Relaxed point defects in Bi2GeTe4 (R-3m)

Each is one defect in a periodic cell, named by the atoms that it adds and removes. Nearby atoms may have rearranged, and its site needn't be the most stable one. Unless it was free, the lattice is the bulk crystal's, which may come from another functional.

Ga in place of one Ge atom (Bi32GaGe15Te64, charge -1), relaxed in r2SCAN+rVV10:
112
Lattice="8.6708 -5.0061 -13.9742 0 10.0121 -13.9742 8.6708 5.0061 13.9742" pbc="T T T"
Te 8.65 4.997 -22.391
Te 8.69 2.512 -19.531
Te 6.517 6.267 -19.528
Te 10.85 6.266 -19.534
Bi 6.53 3.756 -17.768
Bi 10.843 3.76 -17.765
Bi 8.686 7.495 -17.765
Bi 8.686 -0.026 -17.726
Bi 4.329 7.521 -17.726
Bi 13.039 7.514 -17.727
Te 8.668 -2.47 -15.666
Te 15.14 8.744 -15.671
Te 2.191 8.753 -15.666
Te 6.498 1.257 -15.645
Te 10.838 1.263 -15.647
Te 4.339 5.005 -15.645
Te 8.668 5.009 -15.644
Te 13 5.004 -15.646
Te 6.509 8.768 -15.647
Te 10.831 8.762 -15.644
Ge 10.822 -1.267 -13.976
Ge 4.333 2.505 -13.973
Ge 8.667 2.498 -13.976
Ge 13.002 2.505 -13.972
Ge 2.165 6.276 -13.976
Ge 6.501 6.267 -13.976
Ge 10.841 6.261 -13.975
Ge 13.021 10.012 -13.966
Ga 17.336 10.008 -13.97
Te 8.667 -0.007 -12.303
Te 6.502 3.755 -12.304
Te 10.836 3.753 -12.302
Te 4.333 7.512 -12.303
Te 8.671 7.511 -12.302
Te 13.009 7.509 -12.302
Bi 8.652 -2.509 -10.198
Bi 6.48 1.248 -10.196
Bi 10.819 1.246 -10.194
Bi 4.31 5.014 -10.194
Bi 8.653 5.011 -10.197
Bi 12.997 5.009 -10.19
Bi 2.145 8.771 -10.196
Bi 6.482 8.775 -10.192
Bi 10.831 8.772 -10.188
Bi 15.166 8.768 -10.2
Te 6.482 -1.264 -8.423
Te 10.813 -1.263 -8.421
Te 4.316 2.497 -8.42
Te 8.646 2.498 -8.425
Te 12.979 2.496 -8.42
Te 10.818 6.249 -8.421
Te 2.142 6.253 -8.423
Te 6.483 6.254 -8.422
Te 15.159 6.253 -8.42
Te 4.312 10.012 -8.423
Te 8.653 10.005 -8.418
Te 12.994 10.009 -8.42
Te 4.346 0.006 -5.551
Te 8.686 0.012 -5.553
Te 2.18 3.76 -5.551
Te 6.52 3.767 -5.551
Te 10.854 3.762 -5.551
Te 15.198 3.76 -5.55
Te 4.356 7.521 -5.55
Te 13.023 7.518 -5.554
Te 13.025 0.003 -5.55
Te 8.69 7.519 -5.549
Te 6.524 11.279 -5.548
Te 10.857 11.279 -5.548
Bi 2.174 1.246 -3.771
Bi 6.508 1.244 -3.782
Bi 10.856 1.241 -3.779
Bi 15.192 1.242 -3.774
Bi 4.341 5.006 -3.782
Bi 8.684 5.006 -3.774
Bi 13.029 5.001 -3.78
Bi 6.518 8.77 -3.778
Bi 10.859 8.767 -3.778
Bi 8.687 12.524 -3.769
Te 4.33 2.507 -1.669
Te 8.667 2.506 -1.669
Te 13.007 2.503 -1.668
Te 6.5 6.264 -1.669
Te 10.836 6.26 -1.668
Te 8.672 10.021 -1.667
Ge 4.316 0.009 0.001
Ge 8.668 0.004 0.001
Ge 15.176 3.739 0
Ge 6.495 3.759 0.003
Ge 10.836 3.752 0.004
Ge 8.669 7.518 0.004
Ge 6.514 11.28 0.005
Te 10.83 1.249 1.676
Te 2.199 1.269 1.7
Te 6.506 1.255 1.673
Te 15.148 1.261 1.694
Te 4.338 5.011 1.676
Te 8.669 5.006 1.673
Te 12.999 5.01 1.672
Te 6.499 8.753 1.677
Te 10.84 8.757 1.673
Te 8.672 12.484 1.695
Bi 4.296 2.501 3.756
Bi 8.651 2.522 3.796
Bi 13.01 2.493 3.754
Bi 6.493 6.255 3.795
Bi 10.81 6.259 3.793
Bi 8.652 10.038 3.756
Te 10.824 3.747 5.556
Te 6.486 3.75 5.564
Te 8.649 7.502 5.558
Te 8.689 5.016 8.421

Ga in place of one Ge atom (Bi32GaGe15Te64, atomic moments summing to 0.6 μB), relaxed in r2SCAN+rVV10:
112
Lattice="8.6708 -5.0061 -13.9742 0 10.0121 -13.9742 8.6708 5.0061 13.9742" pbc="T T T"
Te 8.648 4.999 -22.383
Te 8.69 2.51 -19.524
Te 6.517 6.27 -19.52
Te 10.858 6.269 -19.523
Bi 6.52 3.755 -17.753
Bi 10.849 3.755 -17.751
Bi 8.686 -0.011 -17.743
Bi 4.339 7.515 -17.738
Bi 8.683 7.508 -17.749
Bi 13.027 7.51 -17.743
Te 8.671 -2.517 -15.637
Te 6.502 1.251 -15.641
Te 10.835 1.252 -15.64
Te 4.33 5.011 -15.641
Te 8.669 5.011 -15.639
Te 13.008 5.011 -15.64
Te 2.149 8.775 -15.633
Te 6.495 8.766 -15.642
Te 10.841 8.766 -15.643
Te 15.19 8.771 -15.641
Ge 6.509 -1.257 -13.975
Ge 10.827 -1.258 -13.975
Ge 4.334 2.504 -13.974
Ge 8.666 2.503 -13.97
Ge 13.003 2.503 -13.974
Ge 6.496 6.262 -13.972
Ge 10.84 6.264 -13.973
Te 8.671 -0.002 -12.3
Te 6.501 3.755 -12.301
Te 10.838 3.754 -12.303
Te 4.331 7.508 -12.301
Te 8.668 7.509 -12.304
Te 13.01 7.509 -12.302
Bi 8.657 -2.5 -10.186
Bi 6.487 1.255 -10.195
Bi 10.823 1.256 -10.196
Bi 4.315 5.012 -10.195
Bi 8.654 5.011 -10.196
Bi 12.993 5.01 -10.196
Bi 2.146 8.768 -10.193
Bi 6.484 8.763 -10.196
Bi 10.825 8.762 -10.198
Bi 15.161 8.762 -10.193
Te 6.484 -1.262 -8.423
Te 10.824 -1.258 -8.418
Te 4.313 2.496 -8.422
Te 8.652 2.496 -8.421
Te 12.992 2.494 -8.42
Te 10.822 6.249 -8.421
Te 15.158 6.247 -8.421
Te 2.142 6.253 -8.421
Te 6.481 6.251 -8.421
Te 4.311 10.008 -8.421
Te 8.653 10.004 -8.423
Te 12.99 10.004 -8.426
Te 8.688 0.01 -5.552
Te 13.028 0.004 -5.552
Te 2.182 3.766 -5.554
Te 6.518 3.765 -5.554
Te 10.858 3.763 -5.553
Te 15.198 3.759 -5.555
Te 4.348 7.518 -5.553
Te 8.687 7.518 -5.553
Te 13.027 7.517 -5.554
Te 6.515 11.273 -5.555
Te 10.857 11.274 -5.552
Te 4.351 0.01 -5.549
Bi 15.194 1.245 -3.78
Bi 2.18 1.25 -3.781
Bi 6.515 1.252 -3.776
Bi 10.855 1.25 -3.778
Bi 4.346 5.003 -3.777
Bi 8.685 5.004 -3.778
Bi 13.025 5.001 -3.78
Bi 6.516 8.759 -3.778
Bi 10.853 8.759 -3.779
Bi 8.684 12.514 -3.786
Te 4.331 2.505 -1.671
Te 8.67 2.506 -1.67
Te 13.009 2.505 -1.673
Te 6.501 6.26 -1.67
Te 10.839 6.259 -1.673
Te 8.67 10.015 -1.674
Ge 4.32 0.002 0.002
Ge 8.668 0.002 0
Ge 13.019 0.004 0.001
Ge 6.497 3.753 0
Ge 10.842 3.753 -0.003
Ge 8.672 7.512 -0.004
Ge 6.511 11.271 0.002
Ge 10.833 11.27 -0.002
Ga 8.669 15.016 0.002
Te 2.152 1.242 1.667
Te 6.497 1.249 1.67
Te 10.843 1.248 1.667
Te 15.193 1.237 1.658
Te 4.331 5.003 1.669
Te 8.671 5.004 1.666
Te 13.011 5.001 1.666
Te 6.504 8.762 1.666
Te 10.838 8.762 1.667
Te 8.67 12.53 1.662
Bi 4.313 2.503 3.77
Bi 8.656 2.507 3.776
Bi 13.001 2.499 3.763
Bi 6.489 6.258 3.777
Bi 10.821 6.257 3.777
Bi 8.654 10.022 3.769
Te 6.482 3.747 5.549
Te 10.824 3.742 5.546
Te 8.651 7.503 5.549
Te 8.693 5.014 8.409

Ga in place of one Ge atom (Bi14GaGe6Te28, charge +1), relaxed in HSE06:
49
Lattice="-10.8385 3.7546 0 -2.1677 11.2636 0 0 -5.0061 -13.9742" pbc="T T T"
Ge -4.34 2.485 -13.97
Ga -2.173 6.245 -13.973
Te -8.727 -0.016 -12.365
Te -2.17 3.845 -12.403
Te -4.249 7.471 -12.374
Te -4.332 0.008 -12.314
Te -10.832 3.774 -12.315
Te -6.491 3.761 -12.323
Te -8.637 7.5 -12.326
Bi -2.167 1.209 -10.156
Bi -10.824 1.286 -10.191
Bi -6.503 1.286 -10.225
Bi -8.672 5.032 -10.22
Bi -4.35 5.029 -10.248
Bi -10.864 8.764 -10.226
Bi -6.537 8.779 -10.219
Te -8.632 2.526 -8.46
Te -4.335 2.531 -8.484
Te -10.812 6.29 -8.47
Te -6.472 6.291 -8.485
Te -2.148 6.272 -8.49
Te -8.659 10.02 -8.514
Te -2.147 -1.23 -8.441
Te -4.339 -0.011 -5.474
Te -10.849 3.737 -5.503
Te -6.528 3.715 -5.504
Te -2.184 3.719 -5.516
Te -8.663 7.474 -5.505
Te -4.365 7.482 -5.53
Te -10.851 11.235 -5.544
Bi -6.467 1.226 -3.763
Bi -2.135 1.243 -3.759
Bi -4.33 4.977 -3.766
Bi -6.497 8.722 -3.765
Bi -2.172 8.725 -3.794
Bi -10.832 8.794 -3.818
Bi -8.65 4.978 -3.739
Te -4.357 2.51 -1.658
Te -6.507 6.248 -1.66
Te -2.165 6.234 -1.668
Te -8.667 10.002 -1.668
Te -8.748 2.534 -1.607
Te -10.829 6.162 -1.579
Te -4.273 10.021 -1.62
Ge -6.505 3.755 0.001
Ge -2.151 3.762 -0.012
Ge -8.669 7.522 -0.01
Ge -10.847 11.251 -0.005
Ge -6.495 11.268 -0.01

Ga in place of one Ge atom (Bi14GaGe6Te28, charge -1), relaxed in HSE06:
49
Lattice="-10.8385 3.7546 0 -2.1677 11.2636 0 0 -5.0061 -13.9742" pbc="T T T"
Ge -6.486 6.251 -13.967
Te -8.627 0.018 -12.293
Te -4.327 0.003 -12.32
Te -10.826 3.746 -12.324
Te -2.152 3.709 -12.284
Te -6.487 3.758 -12.325
Te -8.667 7.512 -12.321
Te -4.373 7.534 -12.283
Bi -6.54 1.234 -10.235
Bi -10.867 1.267 -10.213
Bi -2.196 1.291 -10.25
Bi -8.688 5.014 -10.225
Bi -4.35 5.007 -10.217
Bi -10.834 8.778 -10.209
Bi -6.49 8.767 -10.239
Te -2.155 -1.26 -8.466
Te -8.658 2.521 -8.472
Te -4.307 2.517 -8.469
Te -10.817 6.27 -8.473
Te -6.484 6.263 -8.474
Te -2.147 6.272 -8.471
Te -8.657 10.033 -8.451
Te -4.341 -0.028 -5.531
Te -10.852 3.737 -5.509
Te -6.512 3.742 -5.505
Te -2.182 3.737 -5.504
Te -8.693 7.491 -5.512
Te -4.339 7.487 -5.509
Te -10.842 11.266 -5.511
Bi -2.168 1.23 -3.773
Bi -8.65 5 -3.773
Bi -4.313 4.995 -3.763
Bi -2.133 8.747 -3.771
Bi -6.46 8.774 -3.755
Bi -6.512 1.237 -3.747
Bi -10.805 8.717 -3.733
Te -8.625 2.471 -1.704
Te -4.329 2.494 -1.667
Te -6.51 6.247 -1.663
Te -10.847 6.298 -1.703
Te -2.169 6.259 -1.665
Te -8.672 10.005 -1.668
Te -4.371 9.989 -1.695
Ge -2.171 3.741 -0.015
Ge -6.518 3.769 -0.014
Ge -8.686 7.489 -0.01
Ge -4.321 7.524 -0.001
Ge -10.827 11.272 -0.008
Ga -2.17 11.254 -0.001
